Relaxed structures: I4/m Hf5Te4(100) on P4/mmm FePt(100)

1 cell of Hf5Te4(100) on 4 of FePt(100), with [001] along [001]; the film is strained by +2.3% and −1.7% in the plane and −0.6% along its normal. The learned potential PET-MAD placed the film on the substrate, for up to three pairs of terminations. DFT then relaxed up to 6 Å on each side of the interface, with the rest of the substrate held and the rest of the film rigid, and the same atoms of each slab alone.

The interface (20 Fe, 15 Hf, 20 Pt and 12 Te atoms), relaxed in r2SCAN+rVV10:
67
Lattice="0 3.7091 0 -10.9088 0 0 0 0 43.2" pbc="T T F"
Pt -9.545 1.855 6.946
Pt -6.818 1.855 6.946
Pt -4.091 1.855 6.946
Pt -1.364 1.855 6.946
Fe -8.182 0 8.31
Fe -5.454 0 8.31
Fe -2.727 0 8.31
Fe 0 0 8.31
Pt -9.545 1.855 9.673
Pt -6.818 1.855 9.673
Pt -4.091 1.855 9.673
Pt -1.364 1.855 9.673
Fe -8.182 0 11.037
Fe -5.454 0 11.037
Fe -2.727 0 11.037
Fe 0 0 11.037
Pt -9.545 1.855 12.401
Pt -6.818 1.855 12.401
Pt -4.091 1.855 12.401
Pt -1.364 1.855 12.401
Fe -8.182 0 13.764
Fe -5.454 0 13.764
Fe -2.727 0 13.764
Fe 0 0 13.764
Pt -9.544 1.855 15.1
Pt -6.815 1.855 15.109
Pt -4.093 1.855 15.111
Pt -1.367 1.855 15.114
Fe -10.889 0 16.427
Fe -8.173 0 16.408
Fe -5.452 0 16.43
Fe -2.749 0 16.438
Pt -9.524 1.855 17.844
Pt -1.354 1.855 17.809
Pt -6.808 1.854 17.854
Pt -4.11 1.854 17.87
Fe -8.082 0 19.098
Fe -2.891 0 19.133
Fe -10.761 0 19.165
Fe -5.531 3.709 19.201
Te -1.342 1.854 20.555
Hf -9.261 1.854 20.694
Hf -4.277 1.853 20.715
Te -7.124 3.709 21.629
Hf -0.129 0 22.524
Te -3.253 3.708 23.031
Hf -8.855 1.853 23.782
Hf -1.588 1.854 24.553
Te -6.108 1.847 24.76
Te -10.448 0.002 25.55
Hf -4.129 3.708 25.749
Hf -7.62 3.696 26.357
Te -2.48 1.851 27.239
Hf -5.545 1.847 27.789
Te -8.606 1.841 28.341
Hf -3.467 3.704 29.221
Hf -6.962 3.695 29.826
Te -0.642 3.693 30.029
Te -4.995 1.845 30.831
Hf -9.533 1.841 31.059
Hf -2.205 1.842 31.658
Te -7.851 3.696 32.59
Hf -0.099 3.697 33.025
Te -3.143 3.698 33.719
Hf -9.164 1.843 34.35
Hf -1.321 1.843 34.941
Te -10.416 3.697 36.189

The strained slab of I4/m Hf5Te4(100) alone (15 Hf and 12 Te atoms), relaxed in r2SCAN+rVV10:
27
Lattice="0 3.7091 0 -10.9088 0 0 0 0 30.24" pbc="T T F"
Te -0.654 3.704 6.739
Hf -9.751 1.849 7.967
Hf -1.932 1.849 8.564
Te -7.919 3.703 9.21
Hf -0.09 3.704 9.874
Te -3.227 3.704 10.328
Hf -8.875 1.849 11.257
Hf -1.548 1.85 11.832
Te -6.095 1.844 12.073
Te -10.435 3.707 12.88
Hf -4.116 3.704 13.079
Hf -7.607 3.692 13.687
Te -2.466 1.848 14.569
Hf -5.532 1.844 15.12
Te -8.593 1.837 15.671
Hf -3.454 3.701 16.551
Hf -6.949 3.692 17.156
Te -0.629 3.69 17.359
Te -4.982 1.842 18.161
Hf -9.52 1.838 18.39
Hf -2.192 1.838 18.988
Te -7.838 3.692 19.921
Hf -0.086 3.693 20.355
Te -3.13 3.694 21.049
Hf -9.151 1.84 21.681
Hf -1.308 1.839 22.272
Te -10.403 3.693 23.52

The interface (20 Fe, 15 Hf, 20 Pt and 12 Te atoms), relaxed in r2SCAN+rVV10:
67
Lattice="0 3.7091 0 -10.9088 0 0 0 0 43.2" pbc="T T F"
Fe -8.182 0 6.796
Fe -5.454 0 6.796
Fe -2.727 0 6.796
Fe 0 0 6.796
Pt -9.545 1.855 8.159
Pt -6.818 1.855 8.159
Pt -4.091 1.855 8.159
Pt -1.364 1.855 8.159
Fe -8.182 0 9.523
Fe -5.454 0 9.523
Fe -2.727 0 9.523
Fe 0 0 9.523
Pt -9.545 1.855 10.886
Pt -6.818 1.855 10.886
Pt -4.091 1.855 10.886
Pt -1.364 1.855 10.886
Fe -8.182 0 12.25
Fe -5.454 0 12.25
Fe -2.727 0 12.25
Fe 0 0 12.25
Pt -9.545 1.855 13.614
Pt -6.818 1.855 13.614
Pt -4.091 1.855 13.614
Pt -1.364 1.855 13.614
Fe -10.898 0 14.987
Fe -8.186 0 14.994
Fe -5.46 0 14.95
Fe -2.74 0 14.989
Pt -6.817 1.854 16.306
Pt -4.106 1.855 16.319
Pt -1.371 1.855 16.294
Pt -9.55 1.854 16.37
Fe -8.175 0 17.641
Fe -5.45 0 17.628
Fe -2.755 0 17.627
Fe -0.017 0 17.578
Pt -6.756 1.854 19.014
Pt -1.451 1.855 18.996
Pt -4.118 1.855 19.131
Pt -9.525 1.854 19.185
Hf -2.837 0 20.507
Hf -7.881 3.708 20.544
Te -10.849 3.708 20.822
Te -6.469 1.853 22.287
Hf -9.594 1.854 22.677
Te -1.901 1.854 23.214
Hf -7.655 3.708 24.203
Hf -0.306 0 24.782
Te -4.84 3.702 25.008
Te -9.197 1.857 25.794
Hf -2.878 1.853 25.994
Hf -6.37 1.841 26.601
Te -1.229 3.706 27.483
Hf -4.294 3.702 28.034
Te -7.355 3.696 28.585
Hf -2.217 1.85 29.466
Hf -5.712 1.841 30.07
Te -10.3 1.839 30.273
Te -3.744 3.7 31.075
Hf -8.282 3.696 31.304
Hf -0.955 3.697 31.902
Te -6.6 1.842 32.835
Hf -9.757 1.843 33.269
Te -1.893 1.843 33.964
Hf -7.913 3.698 34.595
Hf -0.071 3.698 35.186
Te -9.165 1.842 36.434
